Relaxed structures from a DFT study of one Cu atom on free-standing monolayer 1H-MoSe2 with one Mo vacancy

They can include metastable forms and reference structures, such as a clean host or a free molecule. Learned potentials proposed many of the starting structures, and made any amorphous part.

A slab (CuMo26Se54, net moment 1 μB), relaxed in r2SCAN+rVV10:
81
Lattice="14.8664 8.5831 0 -14.8664 8.5831 0 0 0 17" pbc="T T F"
Se 1.803 16.121 6.682
Se 3.292 1.927 6.849
Se -9.85 7.603 6.816
Se -0.03 13.338 6.844
Se 3.349 13.299 6.812
Se -4.935 4.735 6.9
Se -1.647 4.758 6.913
Se 1.643 4.782 6.885
Se 4.956 4.766 6.873
Se -6.587 7.603 6.869
Se -3.3 7.61 6.887
Se -0.003 7.619 6.887
Se 3.308 7.625 6.872
Se 6.615 7.618 6.883
Se 9.913 7.614 6.91
Se -8.251 10.477 6.86
Se -4.959 10.469 6.875
Se -1.661 10.474 6.873
Se 1.657 10.474 6.855
Se 4.979 10.47 6.865
Se 8.289 10.475 6.898
Se -6.611 13.34 6.886
Se -3.337 13.327 6.88
Se 6.641 13.322 6.862
Se 0.014 1.847 7.035
Se 11.605 10.454 6.97
Se -1.632 16.188 6.999
Mo -11.528 8.56 8.421
Mo 1.686 14.274 8.421
Mo -6.596 5.704 8.537
Mo 3.307 5.729 8.537
Mo 6.602 5.709 8.539
Mo -8.243 8.563 8.515
Mo -4.956 8.566 8.537
Mo -1.653 8.578 8.54
Mo 1.657 8.581 8.53
Mo 4.959 8.576 8.532
Mo -9.904 11.428 8.516
Mo -6.612 11.424 8.532
Mo -3.316 11.421 8.539
Mo 0.008 11.43 8.512
Mo 3.318 11.424 8.51
Mo 6.618 11.427 8.535
Mo 4.969 14.286 8.488
Mo -1.634 2.917 8.623
Mo 1.699 2.923 8.576
Mo -3.303 5.719 8.562
Mo 0.002 5.727 8.563
Mo 11.509 8.524 8.626
Mo 8.25 8.568 8.558
Mo 9.919 11.429 8.581
Mo -1.697 14.218 8.558
Mo -4.97 14.284 8.56
Cu 14.453 8.798 8.802
Se 1.522 16.272 9.97
Se -9.935 7.613 10.139
Se 0.041 13.355 10.149
Se 3.297 13.362 10.139
Se 4.953 4.746 10.188
Se -4.962 4.766 10.219
Se 1.676 4.813 10.232
Se -6.615 7.613 10.191
Se -3.306 7.637 10.206
Se 0.007 7.648 10.201
Se 3.308 7.636 10.193
Se 6.588 7.613 10.203
Se 9.84 7.588 10.249
Se -11.547 10.435 10.159
Se -8.264 10.465 10.182
Se -4.967 10.467 10.196
Se -1.64 10.489 10.188
Se 1.662 10.493 10.178
Se 4.955 10.488 10.186
Se 8.247 10.48 10.217
Se -6.629 13.321 10.201
Se -3.337 13.298 10.227
Se 6.598 13.345 10.178
Se 0.025 2.053 10.318
Se -1.657 4.827 10.253
Se 11.564 10.479 10.256
Se -1.774 16.113 10.3

A slab (CuMo26Se54, net moment 1 μB), relaxed in r2SCAN+rVV10:
81
Lattice="14.8664 8.5831 0 -14.8664 8.5831 0 0 0 17" pbc="T T F"
Se 0.005 2.083 6.681
Se -1.666 4.832 6.811
Se 1.668 4.833 6.815
Se -11.544 10.469 6.849
Se 11.545 10.469 6.843
Se -8.262 4.77 6.886
Se -4.959 4.78 6.854
Se 4.956 4.781 6.859
Se 8.256 4.769 6.885
Se -9.897 7.613 6.885
Se -6.6 7.634 6.87
Se 6.596 7.635 6.875
Se 9.881 7.611 6.879
Se -3.301 7.658 6.864
Se 0 7.672 6.861
Se 3.3 7.659 6.868
Se -8.252 10.49 6.872
Se -4.953 10.501 6.882
Se -1.642 10.523 6.897
Se 1.642 10.523 6.9
Se 4.949 10.502 6.886
Se 8.249 10.49 6.872
Se -3.308 13.36 6.909
Se 3.305 13.359 6.912
Se -13.255 7.671 7.037
Se 13.211 7.657 6.997
Se -0.002 13.404 6.969
Mo -1.653 2.905 8.42
Mo 1.658 2.902 8.42
Mo -4.954 2.874 8.511
Mo 4.954 2.873 8.516
Mo -6.598 5.726 8.528
Mo -3.305 5.743 8.509
Mo -0.001 5.742 8.487
Mo 3.303 5.745 8.515
Mo 6.596 5.727 8.531
Mo -8.244 8.581 8.536
Mo -4.952 8.588 8.531
Mo -1.652 8.6 8.533
Mo 1.65 8.6 8.536
Mo 4.949 8.59 8.537
Mo 8.241 8.582 8.538
Mo -6.613 11.444 8.538
Mo 6.611 11.444 8.539
Mo -9.898 5.72 8.562
Mo 9.894 5.718 8.558
Mo -11.478 8.592 8.577
Mo 11.474 8.586 8.556
Mo -3.313 11.442 8.556
Mo 3.31 11.444 8.561
Mo -0.001 11.457 8.58
Mo -1.721 14.286 8.625
Mo 1.718 14.29 8.623
Cu -0.013 16.699 8.801
Se -0.006 1.764 9.969
Se -3.271 1.939 10.147
Se -1.638 4.757 10.138
Se 1.634 4.755 10.139
Se 3.272 1.947 10.158
Se -8.231 4.764 10.2
Se -4.94 4.774 10.176
Se 4.939 4.776 10.181
Se 8.231 4.763 10.2
Se -9.852 7.626 10.231
Se -6.591 7.628 10.192
Se -3.298 7.628 10.185
Se -0.002 7.623 10.177
Se 3.295 7.63 10.191
Se 6.591 7.63 10.195
Se 9.857 7.626 10.225
Se -8.272 10.498 10.187
Se -4.971 10.48 10.201
Se -1.659 10.483 10.216
Se 1.655 10.484 10.219
Se 4.969 10.483 10.205
Se 8.273 10.5 10.187
Se -3.366 13.309 10.248
Se -13.066 7.576 10.319
Se 13.078 7.571 10.297
Se 3.36 13.316 10.252
Se -0.001 13.356 10.255

A slab (CuMo26Se54, net moment 1 μB), relaxed in r2SCAN+rVV10:
81
Lattice="14.8664 8.5831 0 -14.8664 8.5831 0 0 0 17" pbc="T T F"
Se 13.067 7.55 6.682
Se 9.853 7.615 6.817
Se -3.346 13.312 6.814
Se 0.033 13.349 6.846
Se -3.29 1.94 6.85
Se 4.937 4.747 6.902
Se -8.254 4.77 6.887
Se -4.954 4.78 6.874
Se -1.642 4.796 6.886
Se 1.649 4.771 6.914
Se 8.227 4.752 6.863
Se -9.912 7.626 6.912
Se -6.614 7.631 6.884
Se -3.307 7.638 6.873
Se 0.005 7.632 6.888
Se 3.302 7.623 6.888
Se 6.589 7.616 6.87
Se -8.288 10.487 6.9
Se -4.977 10.483 6.866
Se -1.656 10.486 6.857
Se 1.662 10.486 6.874
Se 4.961 10.482 6.876
Se 8.253 10.49 6.86
Se 3.338 13.342 6.882
Se -0.013 1.867 7.031
Se 3.262 1.884 6.972
Se 1.629 16.205 7.006
Mo 11.531 8.572 8.422
Mo -1.682 14.286 8.421
Mo -6.6 5.722 8.54
Mo -3.306 5.742 8.539
Mo 6.598 5.717 8.538
Mo 9.899 5.716 8.489
Mo -4.958 8.589 8.534
Mo -1.656 8.594 8.531
Mo 1.655 8.59 8.542
Mo 4.958 8.579 8.538
Mo 8.245 8.576 8.516
Mo -6.617 11.44 8.536
Mo -3.316 11.437 8.512
Mo -0.007 11.443 8.514
Mo 3.318 11.433 8.54
Mo 6.614 11.437 8.533
Mo 9.905 11.441 8.517
Mo -1.697 2.936 8.575
Mo 1.635 2.931 8.626
Mo 4.949 2.858 8.583
Mo -9.895 5.714 8.561
Mo 0 5.74 8.564
Mo 3.305 5.732 8.563
Mo -11.509 8.536 8.627
Mo -8.249 8.581 8.56
Mo 1.696 14.23 8.562
Cu -14.455 8.814 8.806
Se -1.519 16.287 9.972
Se 9.937 7.626 10.14
Se -3.294 13.375 10.139
Se -4.951 4.758 10.189
Se -1.674 4.825 10.232
Se 4.963 4.779 10.221
Se 8.271 4.775 10.179
Se -6.587 7.626 10.204
Se -3.307 7.649 10.194
Se 3.308 7.65 10.207
Se 6.617 7.626 10.192
Se -0.006 7.661 10.203
Se 11.55 10.449 10.159
Se -8.245 10.493 10.218
Se -4.953 10.501 10.188
Se -1.661 10.505 10.179
Se 1.642 10.502 10.189
Se 4.969 10.48 10.197
Se 8.266 10.477 10.182
Se 3.339 13.309 10.229
Se 6.631 13.334 10.202
Se -0.04 13.366 10.151
Se 3.304 1.908 10.257
Se -0.022 2.066 10.318
Se 1.66 4.842 10.254
Se -9.84 7.601 10.251
Se 1.775 16.124 10.303

A slab (CuMo26Se54, net moment 3 μB), relaxed in r2SCAN+rVV10:
81
Lattice="14.8664 8.5831 0 -14.8664 8.5831 0 0 0 17" pbc="T T F"
Se -8.245 4.761 6.845
Se -4.951 4.769 6.844
Se -1.653 4.804 6.827
Se 1.651 4.804 6.828
Se 4.949 4.769 6.844
Se 8.245 4.76 6.845
Se -9.883 7.613 6.826
Se -6.602 7.626 6.843
Se -3.307 7.637 6.843
Se -0.001 7.646 6.847
Se 3.305 7.637 6.84
Se 6.601 7.625 6.84
Se 9.882 7.612 6.825
Se -8.263 10.485 6.845
Se -4.964 10.485 6.843
Se -1.657 10.495 6.842
Se 1.654 10.495 6.841
Se 4.962 10.485 6.841
Se 8.261 10.485 6.843
Se -3.335 13.334 6.825
Se 3.334 13.335 6.822
Se -3.298 1.906 6.852
Se -0.001 1.938 6.881
Se 3.297 1.905 6.851
Se 13.19 7.616 6.881
Se -0.002 13.359 6.851
Se 1.674 16.198 6.88
Cu -0.001 0.01 8.499
Mo -4.958 2.862 8.502
Mo -1.678 2.936 8.502
Mo 1.676 2.934 8.502
Mo 4.956 2.861 8.502
Mo -9.9 5.714 8.501
Mo -6.598 5.721 8.503
Mo -3.303 5.734 8.504
Mo -0.001 5.737 8.502
Mo 3.301 5.736 8.502
Mo 6.598 5.721 8.502
Mo 9.898 5.715 8.501
Mo -11.49 8.568 8.5
Mo -8.252 8.574 8.503
Mo -4.957 8.583 8.504
Mo -1.658 8.594 8.502
Mo 1.657 8.593 8.501
Mo 4.956 8.582 8.501
Mo 8.25 8.574 8.501
Mo 11.487 8.569 8.501
Mo -6.615 11.436 8.503
Mo -3.317 11.441 8.502
Mo -0.001 11.442 8.499
Mo 3.315 11.442 8.499
Mo 6.613 11.436 8.501
Mo -1.706 14.247 8.5
Mo 1.705 14.246 8.498
Se -0.002 1.94 10.123
Se 13.19 7.616 10.119
Se 0 13.359 10.148
Se 1.671 16.198 10.117
Se -3.298 1.904 10.151
Se 3.297 1.904 10.152
Se -8.247 4.76 10.158
Se -4.952 4.768 10.162
Se -1.653 4.803 10.178
Se 1.651 4.803 10.177
Se 4.95 4.769 10.16
Se 8.246 4.761 10.159
Se -9.886 7.612 10.176
Se -6.602 7.626 10.165
Se -3.305 7.638 10.163
Se 0 7.647 10.157
Se 3.304 7.639 10.162
Se 6.6 7.626 10.162
Se 9.882 7.613 10.176
Se -8.263 10.485 10.161
Se -4.963 10.487 10.163
Se -1.655 10.496 10.16
Se 1.654 10.496 10.158
Se 4.961 10.486 10.16
Se 8.261 10.485 10.16
Se -3.334 13.335 10.178
Se 3.333 13.334 10.176
